Relaxed crystal structures

TiBe (Cmcm), relaxed in r2SCAN:
{"group": "Cmcm", "cell": {"a": 2.975, "b": 9.55, "c": 3.659}, "sites": [["Ti", "4c", 0, 0.1587, 0.25], ["Be", "4c", 0, 0.4381, 0.25]]}

MoBe3 (R-3m), relaxed in PBE:
{"group": "R-3m", "cell": {"a": 4.402, "c": 20.754}, "sites": [["Mo", "3a", 0, 0, 0], ["Mo", "6c", 0, 0, 0.1446], ["Be", "3b", 0, 0, 0.5], ["Be", "6c", 0, 0, 0.3342], ["Be", "18h", 0.5016, 0.4984, 0.0812]]}

TiMoBe4 (F-43m), relaxed in r2SCAN:
{"group": "F-43m", "cell": {"a": 6.342}, "sites": [["Ti", "4a", 0, 0, 0], ["Mo", "4c", 0.25, 0.25, 0.25], ["Be", "16e", 0.6245, 0.6245, 0.6245]]}

TiMoBe4 (P-3m1), relaxed in r2SCAN:
{"group": "P-3m1", "cell": {"a": 4.488, "c": 7.353}, "sites": [["Ti", "2d", "1/3", "2/3", 0.0699], ["Mo", "2d", "1/3", "2/3", 0.4392], ["Be", "1a", 0, 0, 0], ["Be", "1b", 0, 0, 0.5], ["Be", "6i", 0.83, 0.17, 0.2557]]}

Ti2Be3Si (P63/mmc), relaxed in r2SCAN:
{"group": "P6_3/mmc", "cell": {"a": 4.587, "c": 7.583}, "sites": [["Ti", "4f", "1/3", "2/3", 0.0641], ["Si", "2a", 0, 0, 0], ["Be", "6h", 0.8249, 0.6498, 0.25]]}

Ti2Be3Ge (R-3m), relaxed in r2SCAN:
{"group": "R-3m", "cell": {"a": 4.605, "c": 11.693}, "sites": [["Ti", "6c", 0, 0, 0.3745], ["Ge", "3a", 0, 0, 0], ["Be", "9d", 0.5, 0, 0.5]]}

ZrBe (Cmcm), relaxed in PBE:
{"group": "Cmcm", "cell": {"a": 3.315, "b": 10.25, "c": 3.782}, "sites": [["Zr", "4c", 0, 0.1517, 0.25], ["Be", "4c", 0, 0.4412, 0.25]]}

Ti2Be2Al (P4/mbm), relaxed in PBE:
{"group": "P4/mbm", "cell": {"a": 6.504, "c": 3.106}, "sites": [["Al", "2a", 0, 0, 0], ["Ti", "4h", 0.1775, 0.6775, 0.5], ["Be", "4g", 0.385, 0.885, 0]]}

Ti2Be2Al (Cmmm), relaxed in r2SCAN:
{"group": "Cmmm", "cell": {"a": 3.646, "b": 12.13, "c": 2.968}, "sites": [["Al", "2a", 0, 0, 0], ["Be", "4i", 0, 0.204, 0], ["Ti", "4j", 0, 0.3692, 0.5]]}

Ti4Be4Al (Immm), relaxed in r2SCAN:
{"group": "Immm", "cell": {"a": 3.646, "b": 21.646, "c": 2.981}, "sites": [["Al", "2a", 0, 0, 0], ["Ti", "4g", 0, 0.4272, 0], ["Ti", "4h", 0, 0.2091, 0.5], ["Be", "4g", 0, 0.1143, 0], ["Be", "4h", 0, 0.3328, 0.5]]}

Ti3Be3Al (Cmcm), relaxed in PBE:
{"group": "Cmcm", "cell": {"a": 3.692, "b": 8.998, "c": 11.332}, "sites": [["Al", "4a", 0, 0, 0], ["Ti", "8f", 0, 0.288, 0.1167], ["Ti", "4c", 0, 0.0043, 0.25], ["Be", "8f", 0, 0.5821, 0.0985], ["Be", "4c", 0, 0.7102, 0.25]]}

Zr2Be3Si (P63/mmc), relaxed in PBE:
{"group": "P6_3/mmc", "cell": {"a": 4.891, "c": 7.9}, "sites": [["Zr", "4f", "1/3", "2/3", 0.0694], ["Si", "2a", 0, 0, 0], ["Be", "6h", 0.8212, 0.6424, 0.25]]}

TiNbBe3Al (P63mc), relaxed in r2SCAN:
{"group": "P6_3mc", "cell": {"a": 4.767, "c": 7.571}, "sites": [["Ti", "2b", "1/3", "2/3", 0.063], ["Nb", "2b", "1/3", "2/3", 0.4264], ["Al", "2a", 0, 0, -0.007], ["Be", "6c", 0.8199, 0.1801, 0.2446]]}

NbBe2 (P63/mmc), relaxed in r2SCAN:
{"group": "P6_3/mmc", "cell": {"a": 4.641, "c": 7.441}, "sites": [["Nb", "4f", "1/3", "2/3", 0.0667], ["Be", "2a", 0, 0, 0], ["Be", "6h", 0.8279, 0.6558, 0.25]]}
